Relaxed structures from a DFT study of one N2 molecule in amorphous Si4O5N2

They can include metastable forms, forms that only their symmetry keeps from distorting, and reference structures, such as a clean host or a free molecule. Many lattices were held, and may come from another functional. Learned potentials proposed many of the starting structures, and made any amorphous part.

A cell of the film with one added N2 (22 N, 50 O and 40 Si atoms), relaxed in r2SCAN+rVV10:
112
Lattice="11.5754 -0.0399 0.2041 -0.0436 11.2367 -0.0769 0.205 -0.0752 11.602" pbc="T T T"
N 1.149 5.137 0.272
O 4.801 6.039 0.328
Si 11.486 6.283 0.258
O 3.188 8.763 0.273
O 0.664 7.753 0.38
O 8.953 7.992 0.438
O 8.934 1.234 0.523
Si 10.396 0.537 0.69
O 6.296 0.971 0.994
Si 1.976 8.295 1.225
N 7.858 3.963 1.409
O 6.079 8.767 1.372
N 10.305 5.971 1.536
N 6.787 4.136 1.654
Si 2.422 0.085 1.764
Si 4.163 6.007 1.826
Si 1.83 5.389 1.9
Si 9.469 7.476 1.888
O 11.116 3.136 2.016
N 2.663 6.894 1.957
N 1.492 9.802 2
O 3.959 11.066 2.028
N 3.272 4.468 2.169
N 10.984 0.369 2.307
Si 5.309 0.797 2.28
N 1.916 1.644 2.439
O 10.495 8.682 2.409
Si 10.711 4.64 2.602
Si 0.188 1.886 2.667
O 4.661 2.219 2.723
Si 6.428 7.851 2.665
Si 11.448 9.979 2.731
O 5.353 6.619 2.752
N 8.099 7.316 2.897
Si 3.188 2.883 2.95
N 0.62 5.29 3.104
O 6.195 0.106 3.423
O 9.659 4.299 3.819
N 6.507 8.734 4.158
O 11.553 10.088 4.348
N 11.428 2.336 4.51
Si 8.049 8.008 4.488
N 2.748 3.072 4.605
O 9.096 9.214 4.624
Si 6.238 10.344 4.61
Si 0.553 5.828 4.732
O 8.671 1.975 4.799
Si 9.87 3.074 4.885
Si 1.129 2.996 5.263
O 10.63 6.481 5.291
Si 10.326 9.938 5.362
N 1.36 7.118 5.514
O 4.951 10.429 5.583
O 7.383 11.014 5.555
O 0.706 4.518 5.671
O 8.104 6.977 5.726
O 9.988 0.119 6.041
Si 8.547 0.854 5.995
O 4.563 1.704 6.117
Si 3.32 2.716 6.201
O 9.835 3.559 6.443
Si 11.339 7.484 6.391
O 10.715 8.947 6.551
N 1.701 2.279 6.721
Si 4.82 0.289 6.833
Si 1.883 7.208 7.147
O 2.605 8.636 7.197
O 3.798 3.855 7.253
Si 7.998 6.655 7.301
N 8.425 1.546 7.552
O 7.193 5.275 7.558
O 3.459 11.079 7.555
O 2.813 6.108 7.793
N 0.279 7.243 7.807
O 6.016 0.395 7.922
Si 9.56 2.816 7.88
O 7.122 7.865 7.895
O 9.397 6.566 8.116
Si 3.435 9.585 8.145
Si 1.032 2.436 8.295
O 4.959 9.077 8.324
O 6.324 2.94 8.448
Si 2.998 4.645 8.42
Si 7.027 1.477 8.543
O 10.979 2.314 8.45
Si 7.218 4.239 8.807
Si 5.894 7.926 8.916
O 8.785 3.769 8.96
N 1.549 3.911 9.036
Si 10.558 7.186 9.11
O 1.629 1.22 9.222
O 5.031 6.597 9.165
O 2.794 9.635 9.601
O 9.872 8.577 9.668
N 3.677 4.654 10.009
O 7.376 1.245 10.108
O 6.569 4.834 10.17
Si 5.084 5.508 10.384
O 10.994 6.281 10.402
O 6.514 8.094 10.401
Si 2.179 4.097 10.677
Si 1.703 1.256 10.84
Si 3.522 10.02 10.98
O 5.145 10.23 10.995
Si 9.336 9.208 11.075
N 7.872 10.135 11.25
O 2.37 2.645 11.344
Si 7.724 0.593 11.546
O 11.715 1.284 11.482
Si 6.404 9.285 11.464
N 2.638 0.083 11.636
O 10.504 10.202 11.594

A cell of the film with one added N2 (22 N, 50 O and 40 Si atoms), relaxed in r2SCAN+rVV10:
112
Lattice="11.5754 -0.0399 0.2041 -0.0436 11.2367 -0.0769 0.205 -0.0752 11.602" pbc="T T T"
N 1.15 5.136 0.267
O 4.806 6.021 0.332
Si 11.485 6.279 0.251
O 3.185 8.762 0.267
O 0.66 7.75 0.378
O 8.955 7.997 0.433
O 8.935 1.25 0.51
Si 10.395 0.545 0.681
O 6.298 0.975 0.991
Si 1.972 8.297 1.219
O 6.081 8.77 1.367
N 10.295 5.961 1.523
Si 2.423 0.087 1.757
Si 4.158 6.011 1.825
Si 1.828 5.391 1.895
Si 9.468 7.473 1.881
O 11.119 3.135 2.004
N 2.66 6.898 1.953
N 1.49 9.804 1.992
O 3.96 11.072 2.025
N 3.268 4.472 2.169
N 10.979 0.369 2.298
Si 5.309 0.804 2.275
N 1.914 1.644 2.429
O 10.497 8.677 2.404
Si 10.711 4.637 2.593
Si 0.186 1.885 2.658
O 4.662 2.231 2.708
O 5.359 6.615 2.74
Si 6.433 7.851 2.657
Si 11.445 9.98 2.723
Si 3.184 2.885 2.946
N 8.101 7.316 2.894
N 0.615 5.291 3.097
O 6.19 0.116 3.425
O 9.651 4.286 3.796
N 6.509 8.735 4.149
O 11.552 10.096 4.339
N 11.42 2.332 4.5
Si 8.051 8.01 4.484
N 2.732 3.061 4.597
O 9.103 9.211 4.624
Si 6.237 10.343 4.606
Si 0.55 5.821 4.727
O 8.68 1.945 4.784
N 5.657 4.372 4.761
Si 9.857 3.066 4.869
N 6.759 4.269 4.868
Si 1.118 2.987 5.256
O 10.63 6.477 5.29
Si 10.333 9.935 5.36
N 1.363 7.108 5.507
O 4.95 10.42 5.579
O 7.385 11.002 5.555
O 0.696 4.51 5.665
O 8.1 6.982 5.725
Si 8.55 0.841 5.993
O 9.991 0.108 6.055
O 4.551 1.694 6.097
Si 3.311 2.71 6.19
O 9.822 3.555 6.426
Si 11.345 7.477 6.388
O 10.731 8.943 6.546
N 1.694 2.275 6.715
Si 4.813 0.285 6.824
Si 1.89 7.198 7.139
O 2.615 8.624 7.191
O 3.797 3.835 7.255
Si 8.002 6.668 7.303
N 8.421 1.544 7.544
O 3.453 11.073 7.546
O 7.194 5.294 7.576
O 2.825 6.096 7.775
N 0.288 7.238 7.804
O 6.006 0.403 7.913
Si 9.556 2.815 7.867
O 7.125 7.878 7.892
O 9.404 6.577 8.108
Si 3.435 9.58 8.14
Si 1.029 2.435 8.289
O 4.96 9.079 8.327
O 10.976 2.316 8.439
O 6.327 2.948 8.434
Si 3 4.636 8.414
Si 7.021 1.481 8.534
Si 7.222 4.242 8.811
Si 5.898 7.929 8.918
O 8.788 3.769 8.951
N 1.548 3.91 9.032
Si 10.566 7.191 9.105
O 1.626 1.219 9.217
O 5.037 6.598 9.172
O 2.791 9.633 9.596
O 9.88 8.581 9.664
N 3.678 4.654 10.003
O 7.367 1.246 10.099
O 6.571 4.825 10.176
Si 5.088 5.501 10.385
O 10.995 6.281 10.395
O 6.524 8.099 10.399
Si 2.18 4.096 10.672
Si 1.705 1.257 10.835
Si 3.521 10.019 10.974
O 5.145 10.229 10.991
Si 9.338 9.213 11.07
N 7.875 10.143 11.248
O 2.375 2.645 11.338
Si 7.724 0.603 11.54
O 11.718 1.29 11.477
Si 6.408 9.29 11.461
N 2.64 0.083 11.628
O 10.504 10.21 11.586

A cell of the film with one added N2 (22 N, 50 O and 40 Si atoms), relaxed in r2SCAN+rVV10:
112
Lattice="11.5754 -0.0399 0.2041 -0.0436 11.2367 -0.0769 0.205 -0.0752 11.602" pbc="T T T"
N 1.152 5.134 0.28
O 4.802 6.012 0.324
Si 11.489 6.278 0.261
O 3.192 8.761 0.275
O 0.668 7.747 0.388
O 8.953 7.998 0.442
O 8.933 1.244 0.522
Si 10.393 0.54 0.69
O 6.297 0.98 0.992
Si 1.981 8.294 1.228
O 6.083 8.784 1.372
N 10.299 5.963 1.533
Si 2.426 0.086 1.767
Si 4.166 6.004 1.821
Si 1.833 5.391 1.908
Si 9.474 7.475 1.888
O 11.119 3.138 2.016
N 2.671 6.896 1.963
N 1.498 9.8 2.004
O 3.963 11.077 2.031
N 3.272 4.468 2.175
N 10.984 0.367 2.307
Si 5.313 0.809 2.28
N 1.917 1.643 2.439
O 10.505 8.677 2.409
Si 10.713 4.641 2.606
Si 0.189 1.885 2.666
O 4.667 2.234 2.72
O 5.384 6.608 2.713
Si 6.443 7.856 2.651
Si 11.453 9.978 2.732
N 8.108 7.322 2.899
Si 3.188 2.883 2.955
N 0.619 5.294 3.11
O 6.196 0.118 3.425
O 9.651 4.291 3.81
N 6.507 8.739 4.146
O 11.557 10.09 4.348
N 11.424 2.334 4.508
Si 8.051 8.019 4.487
N 2.741 3.056 4.609
O 9.097 9.227 4.611
Si 6.236 10.347 4.605
Si 0.552 5.825 4.741
O 8.664 1.97 4.797
Si 9.863 3.068 4.879
Si 1.123 2.987 5.266
N 4.394 5.99 5.251
O 10.627 6.474 5.296
Si 10.326 9.942 5.357
N 1.354 7.115 5.528
O 4.949 10.429 5.578
O 7.382 11.007 5.557
O 0.708 4.512 5.675
O 8.108 7 5.734
N 4.965 6.671 5.919
O 9.989 0.122 6.039
Si 8.545 0.85 5.994
O 4.559 1.704 6.127
Si 3.311 2.71 6.206
O 9.836 3.552 6.439
Si 11.329 7.483 6.394
O 10.703 8.945 6.546
N 1.693 2.271 6.726
Si 4.818 0.285 6.833
Si 1.866 7.208 7.166
O 2.61 8.624 7.201
O 3.779 3.856 7.258
Si 7.999 6.661 7.307
N 8.422 1.54 7.55
O 7.195 5.278 7.552
O 3.457 11.07 7.553
O 2.772 6.105 7.839
N 0.264 7.256 7.814
O 6.012 0.392 7.922
Si 9.558 2.809 7.876
O 7.142 7.871 7.924
O 9.396 6.555 8.122
Si 3.438 9.577 8.147
Si 1.026 2.424 8.302
O 4.962 9.072 8.327
O 6.324 2.94 8.433
Si 2.979 4.634 8.433
Si 7.023 1.476 8.539
O 10.973 2.302 8.451
Si 7.219 4.237 8.799
Si 5.894 7.919 8.92
O 8.785 3.766 8.952
N 1.537 3.896 9.052
Si 10.549 7.186 9.117
O 1.626 1.208 9.227
O 5.032 6.586 9.162
O 2.794 9.629 9.602
O 9.862 8.577 9.67
N 3.675 4.639 10.013
O 7.372 1.25 10.105
O 6.571 4.824 10.163
Si 5.085 5.492 10.378
O 10.996 6.283 10.406
O 6.497 8.092 10.412
Si 2.178 4.086 10.689
Si 1.701 1.25 10.845
Si 3.52 10.018 10.98
O 5.141 10.239 10.994
Si 9.33 9.212 11.076
N 7.869 10.142 11.245
O 2.372 2.636 11.353
Si 7.723 0.602 11.544
O 11.713 1.287 11.484
Si 6.4 9.294 11.462
N 2.634 0.076 11.638
O 10.5 10.206 11.593

A cell of the film with one added N2 (22 N, 50 O and 40 Si atoms), relaxed in r2SCAN+rVV10:
112
Lattice="11.5754 -0.0399 0.2041 -0.0436 11.2367 -0.0769 0.205 -0.0752 11.602" pbc="T T T"
N 2.427 0.212 0.065
N 1.127 5.183 0.306
Si 11.457 6.316 0.288
O 3.158 8.802 0.28
O 4.805 6.056 0.369
O 0.635 7.789 0.402
O 8.905 8.014 0.493
O 8.929 1.267 0.553
Si 10.383 0.553 0.722
O 6.282 1.023 1.015
Si 1.953 8.331 1.239
O 6.033 8.794 1.4
N 10.271 5.99 1.562
Si 2.413 0.121 1.796
Si 1.808 5.43 1.929
Si 4.139 6.042 1.855
Si 9.437 7.495 1.932
O 11.11 3.161 2.039
N 2.644 6.935 1.976
N 1.478 9.835 2.023
O 3.95 11.111 2.063
N 3.248 4.509 2.201
N 10.973 0.393 2.341
Si 5.3 0.848 2.302
O 10.486 8.69 2.441
N 1.904 1.677 2.472
Si 10.695 4.665 2.624
Si 0.177 1.913 2.697
O 4.653 2.274 2.735
Si 6.391 7.882 2.693
O 5.329 6.637 2.789
Si 11.433 9.997 2.76
N 8.06 7.347 2.933
Si 3.174 2.921 2.978
N 0.598 5.324 3.132
O 6.187 0.16 3.447
O 9.628 4.309 3.819
N 6.457 8.777 4.182
O 11.533 10.089 4.381
N 11.418 2.37 4.54
Si 8.005 8.063 4.508
N 2.743 3.102 4.635
O 9.038 9.29 4.577
Si 6.21 10.394 4.633
O 8.661 1.995 4.82
Si 0.528 5.851 4.763
Si 9.851 3.101 4.9
Si 1.124 3.025 5.293
O 10.587 6.448 5.328
Si 10.274 9.949 5.358
N 1.298 7.161 5.547
O 4.92 10.503 5.601
O 7.357 11.05 5.59
O 0.712 4.548 5.702
O 8.085 7.051 5.758
Si 8.533 0.882 6.021
O 9.967 0.132 6.054
O 4.57 1.783 6.182
Si 3.317 2.784 6.24
Si 11.264 7.476 6.422
O 9.815 3.606 6.45
O 10.566 8.907 6.53
N 1.703 2.333 6.76
Si 4.812 0.35 6.868
Si 1.832 7.284 7.175
O 2.552 8.714 7.205
O 3.771 3.954 7.272
Si 7.964 6.699 7.325
N 8.426 1.588 7.573
O 7.156 5.318 7.571
O 3.448 11.142 7.587
O 2.779 6.205 7.84
N 0.228 7.303 7.842
Si 9.55 2.872 7.894
O 7.096 7.91 7.928
O 6.016 0.428 7.952
O 9.366 6.582 8.133
Si 3.398 9.643 8.159
N 0.105 10.575 8.217
Si 1.036 2.53 8.328
O 4.914 9.107 8.338
O 10.983 2.417 8.469
O 6.316 2.971 8.472
Si 2.981 4.736 8.453
Si 7.028 1.512 8.569
Si 7.198 4.281 8.822
N 10.719 10.91 8.832
Si 5.862 7.972 8.942
O 8.768 3.823 8.968
N 1.532 4.005 9.069
Si 10.511 7.199 9.148
O 5.016 6.633 9.198
O 1.664 1.34 9.267
O 2.765 9.695 9.621
O 9.791 8.556 9.73
N 3.665 4.708 10.042
O 7.38 1.276 10.132
O 6.561 4.871 10.191
Si 5.08 5.546 10.418
O 10.966 6.294 10.431
O 6.48 8.146 10.427
Si 2.166 4.157 10.71
Si 1.701 1.319 10.884
Si 3.499 10.068 10.999
O 5.12 10.278 11.022
Si 9.291 9.226 11.131
N 7.844 10.171 11.3
O 2.342 2.714 11.401
O 11.704 1.287 11.499
Si 6.371 9.327 11.499
Si 7.714 0.633 11.577
O 10.473 10.206 11.652

A cell of the film with one added N2 (22 N, 50 O and 40 Si atoms), relaxed in r2SCAN+rVV10:
112
Lattice="11.6314 -0.2561 0.1706 -0.2457 10.8403 -0.216 0.1691 -0.2202 11.2723" pbc="T T T"
Si 8.282 3.298 0.131
O 3.539 6.241 0.195
O 6.777 9.88 0.198
N 11.212 9.04 0.426
N 8.313 8.066 0.638
O 5.253 1.028 0.842
O 7.957 4.708 0.904
O 2.025 8.154 0.86
O 10.867 0.732 0.99
O 5.445 4.894 1.016
N 2.625 1.91 1.248
O 8.956 2.362 1.276
Si 9.828 8.454 1.308
Si 3.008 7.042 1.506
Si 0.608 8.646 1.484
Si 7.586 9.436 1.571
O 0.086 3.095 1.828
Si 4.091 1.372 1.926
Si 6.765 4.989 1.941
Si 10.373 1.892 1.966
N 10.847 7.399 2.202
N 9.079 9.697 2.341
Si 1.54 2.608 2.424
O 4.276 7.545 2.417
O 2.053 6.287 2.548
O 6.687 6.447 2.636
O 6.443 9.666 2.679
O 4.539 2.622 2.841
N 1.049 9.55 2.83
O 3.76 0.116 2.941
O 6.813 3.879 3.11
O 2.029 3.881 3.319
Si 5.35 6.901 3.45
N 1.395 1.367 3.59
N 10.169 1.369 3.575
Si 2.327 -0.082 3.692
O 6.61 1.351 3.651
O 11.43 5.157 3.688
Si 1.424 5.32 3.669
Si 10.66 6.596 3.692
Si 5.851 2.759 3.753
Si 9.605 -0.238 3.981
Si 6.719 -0.167 4.155
O 4.685 5.601 4.21
O 9.115 6.361 4.179
Si 0.329 9.4 4.407
Si 11.548 1.111 4.62
O 5.906 7.861 4.617
N 10.739 10.317 4.761
N 7.961 10.553 4.776
N 11.509 7.544 4.876
O 5.23 10.309 4.891
N 1.807 10.111 5.109
O 1.701 5.854 5.205
N 5.424 3.198 5.356
Si 5.383 4.935 5.533
O 6.873 5.555 5.548
Si 8.453 5.809 5.566
O 0.121 2.326 5.727
Si 5.281 8.889 5.674
O 9.117 4.37 5.869
Si 0.755 6.978 5.927
O 3.791 8.452 5.989
O 9.092 1.874 6.386
Si 8.201 0.547 6.501
Si 2.499 9.308 6.457
O 6.732 1.181 6.7
Si 5.427 2.125 6.71
O 8.776 6.824 6.79
O 1.469 8.114 6.816
O 4.614 5.364 6.893
O 4.24 1.062 7.05
O 6.134 9.018 7.018
Si 9.071 3.33 7.089
O 11.303 6.107 7.117
Si 11.546 1.995 7.502
N 8.313 10.468 7.703
O 11.143 0.429 7.823
Si 10.046 6.903 7.8
O 2.899 10.013 7.891
N 10.49 3.271 7.985
O 10.303 8.505 8.013
O 1.313 2.654 8.05
N 5.36 3.083 8.088
O 7.89 3.747 8.148
Si 9.929 10.105 8.244
Si 4.516 4.562 8.307
Si 6.853 9.72 8.291
Si 4.239 0.308 8.527
O 2.97 4.576 8.732
O 9.825 5.872 9.073
N 5.881 -0.073 9.203
Si 6.607 3.538 9.151
Si 1.646 3.78 9.181
N 3.19 7.476 9.191
O 7.391 8.476 9.213
Si 10.497 4.375 9.306
N 2.101 7.567 9.395
O 0.436 4.81 9.499
N 5.612 4.945 9.591
O 10.157 10.3 9.833
N 3.96 1.235 9.964
O 9.633 3.577 10.424
O 1.41 0.319 10.493
Si 5.678 1.106 10.522
N 6.992 2.445 10.473
O 1.87 2.961 10.532
Si 2.499 1.506 10.843
Si 7.237 8.163 10.781
Si 11.341 10.343 10.948
Si 5.254 5.697 11.069
O 6.053 7.112 11.074

A cell of the film with one added N2 (22 N, 50 O and 40 Si atoms), relaxed in r2SCAN+rVV10:
112
Lattice="11.6314 -0.2561 0.1706 -0.2457 10.8403 -0.216 0.1691 -0.2202 11.2723" pbc="T T T"
Si 8.273 3.297 0.114
O 3.538 6.314 0.148
O 6.768 9.874 0.182
N 0.498 5.556 0.534
N 11.218 9.073 0.465
N 8.329 8.082 0.645
O 10.823 0.76 0.944
O 5.252 1.027 0.851
O 7.917 4.714 0.853
N 11.034 5.246 0.883
O 2.005 8.174 0.874
O 5.406 4.912 1.018
N 2.62 1.923 1.249
O 8.945 2.397 1.29
Si 9.826 8.5 1.343
Si 3.018 7.074 1.495
Si 0.617 8.704 1.533
Si 7.568 9.447 1.562
Si 4.088 1.383 1.93
O 0.087 3.062 1.858
Si 6.748 4.985 1.919
Si 10.356 1.89 1.965
N 10.842 7.518 2.309
N 9.049 9.742 2.331
Si 1.548 2.612 2.445
O 4.312 7.564 2.383
O 2.126 6.339 2.616
O 6.699 6.438 2.631
O 6.417 9.66 2.666
O 4.537 2.642 2.831
N 1.101 9.563 2.888
O 3.772 0.145 2.974
O 6.813 3.87 3.085
O 2.025 3.907 3.312
Si 5.359 6.904 3.435
O 6.597 1.342 3.648
N 1.413 1.375 3.618
N 10.159 1.365 3.571
Si 5.851 2.758 3.743
O 11.461 5.216 3.708
Si 1.456 5.354 3.698
Si 2.357 -0.065 3.756
Si 10.677 6.648 3.757
Si 9.589 -0.234 3.986
Si 6.7 -0.179 4.148
O 4.684 5.604 4.193
O 9.129 6.389 4.21
Si 0.347 9.414 4.451
Si 11.541 1.108 4.605
O 5.909 7.855 4.613
N -0.092 7.82 4.779
N 10.734 10.316 4.75
N 7.941 10.532 4.771
O 5.216 10.296 4.89
O 1.718 5.847 5.249
N 1.812 10.115 5.183
N 5.416 3.189 5.348
Si 5.377 4.93 5.516
O 6.869 5.541 5.523
Si 8.444 5.803 5.568
O 0.094 2.328 5.706
Si 5.277 8.876 5.674
O 9.112 4.363 5.854
Si 0.776 6.968 5.986
O 3.79 8.428 5.989
O 9.054 1.86 6.332
Si 8.179 0.53 6.491
Si 2.51 9.272 6.516
O 6.709 1.16 6.702
Si 5.408 2.109 6.705
O 8.744 6.804 6.807
O 4.623 5.366 6.88
O 1.504 8.066 6.914
O 6.125 9.014 7.023
O 4.224 1.042 7.064
Si 9.047 3.303 7.056
O 11.281 6.085 7.12
Si 11.538 1.965 7.476
N 8.31 10.464 7.695
O 11.14 0.398 7.793
Si 10.024 6.881 7.801
O 2.943 9.956 7.948
O 1.321 2.612 8.001
N 10.457 3.216 7.955
O 10.289 8.482 8.004
N 5.347 3.075 8.077
O 7.874 3.728 8.125
Si 9.925 10.085 8.228
Si 4.514 4.558 8.291
Si 6.853 9.716 8.292
Si 4.248 0.293 8.546
O 2.965 4.58 8.697
Si 6.596 3.528 9.139
Si 1.649 3.755 9.113
O 9.798 5.839 9.065
N 5.887 -0.078 9.215
O 7.41 8.474 9.206
Si 10.471 4.334 9.251
O 0.428 4.784 9.336
N 5.602 4.937 9.581
O 10.169 10.274 9.814
N 3.963 1.235 9.973
O 9.626 3.534 10.387
O 1.408 0.328 10.497
Si 5.679 1.103 10.53
N 6.983 2.439 10.465
O 1.854 2.961 10.487
Si 2.496 1.518 10.84
Si 7.261 8.158 10.774
Si 11.337 10.353 10.942
Si 5.246 5.708 11.055
O 6.088 7.096 11.053

A cell of the film with one added N2 (22 N, 50 O and 40 Si atoms), relaxed in r2SCAN+rVV10:
112
Lattice="11.6314 -0.2561 0.1706 -0.2457 10.8403 -0.216 0.1691 -0.2202 11.2723" pbc="T T T"
Si 8.26 3.371 0.088
O 3.518 6.306 0.157
O 6.751 9.949 0.156
N 11.192 9.113 0.383
N 8.293 8.141 0.595
O 5.23 1.1 0.799
O 2.003 8.223 0.815
O 7.937 4.782 0.862
O 10.847 0.804 0.95
O 5.424 4.96 0.977
N 2.603 1.986 1.206
O 8.935 2.434 1.233
Si 9.807 8.528 1.265
Si 0.587 8.719 1.439
Si 2.986 7.112 1.464
Si 7.564 9.509 1.528
O 0.064 3.169 1.785
Si 4.07 1.447 1.883
Si 10.351 1.966 1.924
Si 6.745 5.061 1.9
N 10.826 7.473 2.16
N 9.057 9.771 2.298
Si 1.518 2.683 2.382
O 4.253 7.619 2.373
O 2.033 6.365 2.513
O 6.666 6.52 2.595
O 6.422 9.738 2.637
O 4.52 2.697 2.798
N 1.029 9.622 2.786
O 3.738 0.191 2.898
O 6.795 3.953 3.07
O 2.009 3.956 3.275
Si 5.327 6.974 3.407
N 1.373 1.441 3.548
N 10.146 1.443 3.534
Si 2.305 -0.008 3.649
O 6.589 1.424 3.608
O 11.409 5.23 3.647
Si 1.403 5.394 3.631
Si 5.831 2.833 3.711
Si 10.64 6.67 3.65
Si 9.582 -0.164 3.939
Si 6.697 -0.093 4.114
O 9.095 6.435 4.138
O 4.661 5.675 4.168
Si 0.308 9.473 4.362
Si 11.526 1.184 4.579
O 5.879 7.935 4.575
N 10.717 10.39 4.717
N 11.49 7.617 4.834
O 5.207 10.384 4.848
N 8.185 -0.215 4.951
N 1.784 10.183 5.065
O 1.678 5.925 5.168
N 5.402 3.272 5.313
Si 5.362 5.01 5.489
O 6.851 5.63 5.502
Si 8.431 5.883 5.523
Si 5.257 8.964 5.631
O 0.1 2.398 5.686
O 9.093 4.442 5.826
Si 0.733 7.052 5.889
O 3.768 8.53 5.952
O 9.071 1.946 6.346
Si 2.473 9.385 6.417
Si 8.179 0.619 6.46
O 6.71 1.255 6.657
Si 5.406 2.2 6.667
O 8.752 6.897 6.748
O 1.449 8.186 6.78
O 4.596 5.44 6.851
O 4.217 1.138 7.005
Si 9.049 3.403 7.047
O 6.113 9.093 6.974
O 11.278 6.182 7.074
Si 11.524 2.07 7.461
O 11.12 0.503 7.783
Si 10.021 6.978 7.758
O 2.867 10.097 7.848
N 8.535 -0.298 7.88
N 10.468 3.346 7.943
O 1.291 2.731 8.009
N 5.338 3.157 8.044
O 10.278 8.58 7.972
O 7.867 3.82 8.106
Si 6.828 9.792 8.249
Si 9.906 10.18 8.204
Si 4.495 4.637 8.265
Si 4.214 0.387 8.483
O 2.948 4.657 8.687
O 9.8 5.947 9.031
Si 6.585 3.61 9.109
Si 1.624 3.858 9.138
N 3.337 7.596 9.13
N 5.855 0 9.16
O 7.362 8.546 9.171
Si 10.474 4.45 9.263
N 2.245 7.64 9.333
O 0.413 4.888 9.457
N 5.59 5.015 9.55
O 10.134 10.375 9.793
N 3.937 1.313 9.921
O 1.387 0.398 10.45
N 6.971 2.517 10.431
O 9.611 3.651 10.382
Si 5.655 1.179 10.479
O 1.85 3.041 10.49
Si 7.214 8.232 10.74
Si 2.477 1.585 10.8
Si 5.233 5.765 11.031
O 6.035 7.177 11.04
Si 11.565 -0.423 11.123

A cell of the film with one added N2 (22 N, 50 O and 40 Si atoms), relaxed in r2SCAN+rVV10:
112
Lattice="11.6314 -0.2561 0.1706 -0.2457 10.8403 -0.216 0.1691 -0.2202 11.2723" pbc="T T T"
O 3.518 6.299 0.114
Si 8.234 3.271 0.155
O 6.772 9.828 0.214
N 11.21 9.047 0.473
N 8.321 8.026 0.661
O 5.241 0.989 0.906
O 7.876 4.702 0.871
O 2.023 8.196 0.855
O 10.751 0.713 0.985
O 5.361 4.885 1.046
N 2.613 1.862 1.292
O 8.895 2.375 1.337
Si 9.827 8.435 1.336
Si 2.988 7.046 1.459
Si 0.609 8.65 1.52
Si 7.572 9.385 1.593
O 0.045 3.045 1.826
Si 6.709 4.964 1.941
Si 4.077 1.342 1.989
Si 10.314 1.868 1.993
N 10.851 7.391 2.231
Si 1.497 2.568 2.429
O 4.238 7.485 2.428
N 9.058 9.66 2.367
O 2.007 6.256 2.454
O 6.654 6.415 2.653
O 6.423 9.611 2.697
O 4.534 2.584 2.916
N 1.052 9.513 2.894
O 3.735 0.1 3.017
O 6.806 3.843 3.095
O 1.992 3.871 3.268
Si 5.312 6.852 3.47
N 1.335 1.336 3.604
O 6.629 1.3 3.645
N 10.125 1.339 3.603
Si 1.407 5.319 3.614
O 11.411 5.142 3.684
Si 10.649 6.583 3.714
Si 2.301 -0.098 3.761
Si 5.884 2.714 3.779
Si 9.578 -0.277 4.003
Si 6.709 -0.215 4.168
O 4.684 5.533 4.237
O 9.108 6.325 4.189
Si 0.304 9.374 4.458
O 5.854 7.825 4.63
Si 11.499 1.081 4.651
N 10.706 10.285 4.786
N 7.942 10.496 4.801
N 11.477 7.521 4.924
O 5.223 10.284 4.913
O 1.714 5.884 5.133
N 1.766 10.091 5.187
N 5.548 3.146 5.405
N 2.884 2.521 5.517
Si 5.418 4.887 5.557
O 6.88 5.558 5.552
Si 8.46 5.771 5.578
Si 5.257 8.861 5.695
O 0.072 2.267 5.781
O 9.095 4.319 5.89
Si 0.757 6.939 5.94
O 3.766 8.434 6.007
N 2.554 3.435 6.059
O 9.076 1.82 6.411
Si 8.204 0.48 6.529
Si 2.475 9.26 6.524
O 6.743 1.106 6.776
Si 5.446 2.051 6.755
O 8.792 6.78 6.802
O 4.641 5.315 6.912
O 1.474 8.037 6.878
O 6.109 8.975 7.045
O 4.286 0.947 7.108
Si 9.039 3.279 7.112
O 11.313 6.029 7.119
Si 11.5 1.934 7.561
N 8.314 10.392 7.72
Si 10.062 6.838 7.809
O 11.125 0.36 7.853
N 10.451 3.22 8.021
O 10.324 8.438 8.03
O 2.895 9.925 7.974
N 5.311 3.02 8.121
O 1.242 2.575 8.171
O 7.846 3.686 8.163
Si 4.484 4.513 8.321
Si 6.849 9.662 8.317
Si 9.922 10.028 8.266
Si 4.248 0.218 8.591
O 2.93 4.572 8.724
O 9.817 5.82 9.085
Si 6.566 3.481 9.175
Si 1.631 3.755 9.23
O 7.403 8.415 9.227
N 5.886 -0.149 9.268
Si 10.47 4.32 9.341
O 0.403 4.757 9.555
N 5.582 4.895 9.604
O 10.135 10.226 9.853
N 3.957 1.159 10.015
O 1.358 0.353 10.529
N 6.958 2.396 10.504
O 9.599 3.53 10.457
Si 5.67 1.04 10.578
O 1.956 2.978 10.586
Si 7.253 8.113 10.797
Si 2.503 1.484 10.881
Si 11.304 10.336 10.976
Si 5.229 5.674 11.068
O 6.075 7.057 11.083
